Relaxed surfaces of Sr2ZnO3 (Immm)

Miller indices refer to the conventional cell with roughly a = 3.5 Å, b = 4.0 Å, c = 12.7 Å. A slab's termination, or an adsorbate's site, needn't be the most stable one. Unless it was free, the lattice is the bulk crystal's, which may come from another functional.

A (001) slab (6 O, 4 Sr and 2 Zn atoms), relaxed in r2SCAN:
12
Lattice="3.4779 0 0 0 3.9769 0 0 0 25.938" pbc="T T F"
O 0 0 7.727
Sr 1.739 1.988 7.803
Zn 0 0 9.731
O 0 1.988 9.724
Sr 1.739 1.988 11.673
O 0 0 11.768
O 1.739 1.988 14.17
Sr 0 0 14.265
O 1.739 0 16.214
Zn 1.739 1.988 16.207
Sr 0 0 18.135
O 1.739 1.988 18.211

A (110) slab (30 O, 20 Sr and 10 Zn atoms), relaxed in r2SCAN:
60
Lattice="6.9893 0 0 -2.9958 9.7826 0 0 0 28.4901" pbc="T T F"
O 3.449 8.566 8.095
Zn 2.846 7.001 8.923
Sr 4.949 0.244 9.013
O 2.616 1.585 8.956
O -0.807 2.938 8.96
Sr 0.01 5.354 9.021
Sr -1.433 8.616 9.046
Zn 0.812 2.022 9.052
Sr 3.826 3.78 9.07
O 4.788 6.126 9.161
O 0.849 7.735 9.169
O 2.251 5.407 10.034
O 0.293 0.746 10.46
Zn 1.735 4.209 11.537
O 4.785 0.114 11.621
O 3.663 3.473 11.584
O -0.128 5.025 11.602
Sr 4.527 5.952 11.624
Sr 0.901 7.413 11.618
Zn 3.696 9.111 11.639
Sr 2.503 1.049 11.65
Sr 5.956 2.501 11.663
O -1.39 8.343 11.673
O 1.204 2.888 12.934
O 3.124 7.721 12.914
Zn 0.599 1.468 14.245
O 5.731 2.222 14.227
Sr 3.413 3.202 14.238
Sr -0.174 4.664 14.235
O 4.489 5.585 14.222
Zn 2.596 6.359 14.245
O 2.457 0.714 14.263
O 0.703 7.133 14.268
Sr -1.623 8.054 14.255
Sr 1.779 9.517 14.252
O -0.006 0.047 15.556
O 2.068 4.998 15.576
Sr 2.232 0.435 16.827
Sr 5.685 1.886 16.84
O -0.408 4.375 16.817
O 3.403 2.821 16.869
Zn 1.496 3.607 16.851
Sr 4.291 5.305 16.872
Sr 0.665 6.766 16.866
O -1.669 7.693 16.888
O 1.529 9.246 16.906
Zn 3.457 8.51 16.953
O 0.905 2.19 18.03
O 2.941 7.311 18.456
O 4.343 4.984 19.321
O 0.404 6.592 19.329
Zn 0.386 0.913 19.438
Sr -0.364 4.103 19.444
Sr 1.366 8.939 19.42
O 5.571 1.35 19.534
Sr 3.238 2.692 19.477
Sr -1.807 7.364 19.469
O -0.99 9.78 19.53
Zn 2.346 5.717 19.567
O 1.743 4.152 20.395

A (112) slab (30 O, 20 Sr and 10 Zn atoms), relaxed in r2SCAN:
60
Lattice="6.9893 0 0 0.5322 10.5529 0 0 0 27.5346" pbc="T T F"
O 2.219 0.374 7.783
Zn 1.141 10.32 7.955
Sr 2.361 7.411 8.434
Sr 1.937 2.822 8.455
O 2.459 5.196 8.641
O 6.837 9.439 8.726
O 6.745 3.787 9.099
Sr 4.662 10.425 9.322
O 4.507 7.791 9.418
O 4.147 2.395 9.509
Sr 4.639 4.894 9.465
Zn 6.328 7.662 10.001
Zn 6.115 2.286 10.07
O 1.208 7.603 10.595
Sr 1.067 4.912 10.799
O 1.087 2.078 10.856
Sr 1.268 10.16 11.021
O 5.552 0.821 11.37
O 5.845 6.218 11.379
Sr 3.33 2.123 11.828
O 3.4 4.808 11.835
Sr 3.613 7.381 11.808
O 3.6 10.009 11.777
Zn 5.488 9.938 12.546
Zn 5.273 4.691 12.568
Sr 6.909 1.968 13.286
O 7.161 4.574 13.285
Sr 7.162 7.216 13.268
O 7.432 9.807 13.337
O 4.693 3.202 13.767
O 4.959 8.478 13.767
O 2.225 1.83 14.25
Sr 2.477 4.436 14.249
O 2.486 7.15 14.197
Sr 2.756 9.741 14.267
Zn 4.113 1.713 14.966
Zn 4.43 7.019 14.989
O 5.986 1.597 15.699
Sr 6.056 4.281 15.706
Sr 6.305 9.576 15.727
O 6.318 6.948 15.757
O 3.541 0.186 16.156
O 3.834 5.583 16.164
Sr 1.661 6.797 16.514
Sr 1.33 1.492 16.736
O 1.309 4.326 16.679
O 1.72 9.354 16.939
Zn 3.271 4.118 17.464
Zn 3.59 9.295 17.534
O 5.238 4.009 18.026
Sr 4.747 1.51 18.07
O 5.411 9.166 18.117
Sr 5.256 6.532 18.213
O 2.641 2.617 18.435
O 3.081 7.518 18.809
O 6.927 1.208 18.894
Sr 0.459 3.582 19.08
Sr 0.568 9.546 19.101
Zn 1.788 6.636 19.58
O 7.167 6.03 19.752
